Relaxed point defects in Sr3Ga3SbSi2O14 (P321)

Each is one defect in a periodic cell, named by the atoms that it adds and removes. Nearby atoms may have rearranged, and its site needn't be the most stable one. Unless it was free, the lattice is the bulk crystal's, which may come from another functional.

One interstitial Ga atom (Ga10O42Sb3Si6Sr9, charge +3), loosely relaxed in r2SCAN:
70
Lattice="8.2861 0 -5.0906 -4.143 7.176 -5.0906 4.143 7.176 5.0906" pbc="T T T"
Ga 5.176 5.494 -7.746
Ga 2.169 7.061 -7.708
Ga 5.127 8.966 -7.708
O 4.673 3.913 -6.855
O 0.919 8.28 -6.644
O 5.604 6.446 -6.229
O 4.065 8.803 -6.214
O 2.628 6.512 -5.949
Sr -1.132 6.946 -5.4
Sr 6.465 3.218 -5.176
Sr 2.576 10.613 -5.164
Sr 6.502 11.176 -5.212
Sr 2.491 4.076 -5.055
Sr 7.756 7.171 -5.085
Sb 4.325 7.241 -5.044
Ga 1.418 7.664 -4.882
O 0.207 8.936 -4.073
O 8.272 9.718 -4.052
O 6.871 1.119 -3.862
O 4.19 2.381 -3.877
O -2.875 7.677 -3.899
O 5.701 7.962 -3.91
O 2.898 8.223 -3.899
O 4.014 5.727 -3.82
O 0.993 6.209 -3.568
O 7.732 12.975 -3.615
O -1.481 5.124 -3.517
O 9.201 5.982 -3.454
O 8.874 3.397 -3.445
O 0.647 3.548 -3.425
O 6.783 4.964 -3.355
O 4.701 10.636 -3.408
O 2.622 12.224 -3.296
O 4.952 13.242 -3.313
Si 0.039 4.976 -2.861
Si 8.307 4.791 -2.759
Si 4.126 11.992 -2.673
Ga 0.983 1.896 -2.609
Ga 0.941 12.403 -2.566
Ga 5.221 9.079 -2.534
Si 0.061 9.264 -2.465
Si 8.283 9.691 -2.451
Ga 5.181 5.328 -2.448
Si 4.142 2.34 -2.282
Ga 2.359 7.264 -2.341
O 0.582 10.715 -1.971
O -1.453 9.158 -1.888
O 9.237 8.523 -1.817
O 2.632 2.075 -1.673
O 6.82 9.438 -1.702
O 4.704 3.72 -1.596
O 1.009 8.255 -1.595
O 0.067 5 -1.264
O 3.915 8.547 -1.339
O -0.133 1.601 -1.176
O 8.385 4.779 -1.163
O 3.009 6.092 -1.161
O 4.129 11.921 -1.074
O 5.712 6.356 -1.016
O 10.764 6.369 -1.032
O 0.994 13.271 -0.968
Sr 2.241 4.09 -0.093
Sr 7.859 7.279 -0.055
Sr 2.335 10.216 -0.063
Sb 12.143 7.226 0.024
Sb 4.234 7.101 0.053
O 2.922 8.111 1.149
O 3.89 5.554 1.224
O 5.636 7.897 1.164
Ga 2.025 7.215 2.484

One interstitial Ga atom (Ga10O42Sb3Si6Sr9, charge +1), loosely relaxed in r2SCAN:
70
Lattice="8.2861 0 -5.0906 -4.143 7.176 -5.0906 4.143 7.176 5.0906" pbc="T T T"
Ga 2.125 7.171 -7.689
Ga 4.975 9.083 -7.725
Ga 5.035 5.23 -7.598
O 1.029 8.432 -6.858
O 6.745 9.414 -6.929
O 4.65 3.72 -6.685
O 2.927 6.224 -6.338
O 5.604 6.498 -6.334
O 4.017 8.797 -6.222
Sr -0.396 7.166 -5.322
Sr 6.554 3.139 -5.089
Sr 2.356 4.052 -5.087
Sb 4.139 7.187 -5.088
Sr 2.348 10.297 -5.101
Sr 6.488 11.236 -5.141
Sr 7.885 7.253 -4.865
O 4.184 2.375 -4.029
O 4.06 5.559 -4.007
O 5.606 7.861 -3.96
O 2.799 8.07 -3.959
O 0.075 9.626 -4.013
O -2.623 7.874 -3.909
O 8.278 9.615 -3.936
O 8.138 12.757 -3.942
O 7.199 0.996 -3.828
O 8.765 3.455 -3.499
O 1.042 5.822 -3.471
O 0.526 3.324 -3.438
O 6.832 5.135 -3.415
O 9.3 5.955 -3.353
O 4.751 10.581 -3.403
O 2.678 12.167 -3.404
O 5.081 13.179 -3.424
O -1.528 4.918 -3.316
Si 0.035 4.725 -2.735
Si 8.29 4.832 -2.727
Si 4.175 11.969 -2.747
Ga 1.076 1.79 -2.559
Ga 5.182 5.417 -2.573
Ga 1.976 7.189 -2.561
Ga 5.177 8.969 -2.555
Ga -1.293 7.189 -2.537
Si 4.195 2.407 -2.435
Si 0.019 9.65 -2.414
Si 8.27 9.524 -2.338
O 4.732 3.804 -1.76
O 2.72 2.148 -1.741
O 9.215 8.345 -1.712
O 1.036 8.564 -1.672
O 6.792 9.278 -1.681
O 0.479 11.056 -1.71
O -0.103 1.577 -1.168
O 2.819 6.284 -1.201
O 5.574 6.525 -1.179
O 4.016 8.808 -1.159
O 1.513 13.666 -1.155
O 0.08 4.724 -1.136
O 8.286 4.752 -1.135
O 11.126 6.279 -1.114
O 4.186 11.992 -1.148
Sr 2.349 10.306 -0.055
Sr 2.39 4.087 -0.045
Sb 4.118 7.201 -0.022
Sr 7.695 7.17 -0.021
Sb 0.057 14.336 -0.026
O 2.794 8.12 1.128
O 3.967 5.616 1.159
O 5.586 7.784 1.188
Ga 5.199 5.426 2.499
Ga 2.145 7.192 2.56

One interstitial Ga atom (Ga10O42Sb3Si6Sr9, charge +2, atomic moments summing to 0.8 μB), loosely relaxed in r2SCAN:
70
Lattice="8.2861 0 -5.0906 -4.143 7.176 -5.0906 4.143 7.176 5.0906" pbc="T T T"
Ga 4.857 9.042 -7.804
Ga 2.138 7.164 -7.7
Ga 4.861 5.286 -7.505
O 6.736 9.204 -6.985
O 1.066 8.433 -6.865
O 4.684 3.705 -6.674
O 3.094 6.19 -6.435
O 5.666 6.52 -6.304
O 4.036 8.811 -6.213
Sr -0.402 7.181 -5.355
Sr 6.468 11.177 -5.174
Sr 6.567 3.147 -5.096
Sr 2.359 4.037 -5.059
Sb 4.174 7.226 -5.065
Sr 2.354 10.315 -5.108
Sr 7.898 7.246 -4.839
O 4.229 2.385 -4.036
O 4.053 5.589 -4.002
O 2.778 8.069 -3.998
O 0.062 9.571 -4.038
O 8.131 12.718 -3.974
O -2.589 7.816 -3.908
O 5.621 7.888 -3.937
O 8.278 9.614 -3.929
O 7.296 0.995 -3.788
O 8.785 3.46 -3.513
O 0.465 3.387 -3.393
O 6.835 5.131 -3.415
O 0.949 5.934 -3.441
O 9.312 5.943 -3.354
O 4.767 10.59 -3.402
O 2.685 12.154 -3.38
O 5.084 13.192 -3.419
O -1.554 5.132 -3.241
Si 0.007 4.796 -2.694
Si 8.295 4.83 -2.728
Si 4.191 11.971 -2.737
Ga 1.071 1.82 -2.567
Ga 5.192 5.425 -2.567
Ga 2.045 7.192 -2.557
Ga -1.429 7.172 -2.54
Ga 5.186 8.994 -2.528
Si 4.221 2.411 -2.443
Si 0.001 9.574 -2.444
Si 8.273 9.522 -2.331
O 2.736 2.144 -1.768
O 4.737 3.811 -1.758
O 9.209 8.333 -1.711
O 0.943 8.439 -1.695
O 6.794 9.308 -1.658
O 0.436 10.98 -1.728
O 2.844 6.264 -1.201
O 5.578 6.558 -1.19
O 3.944 8.806 -1.199
O 1.521 13.597 -1.158
O -0.057 1.563 -1.14
O 8.29 4.739 -1.137
O 0.068 4.802 -1.1
O 11.122 6.266 -1.124
O 4.229 12.001 -1.136
Sb 0.073 14.284 -0.053
Sr 2.41 4.091 -0.049
Sb 4.123 7.22 -0.025
Sr 7.691 7.17 -0.022
Sr 2.328 10.35 -0.002
O 5.586 7.875 1.139
O 2.797 8.131 1.132
O 3.989 5.629 1.155
Ga 5.189 5.362 2.499
Ga 2.139 7.189 2.553
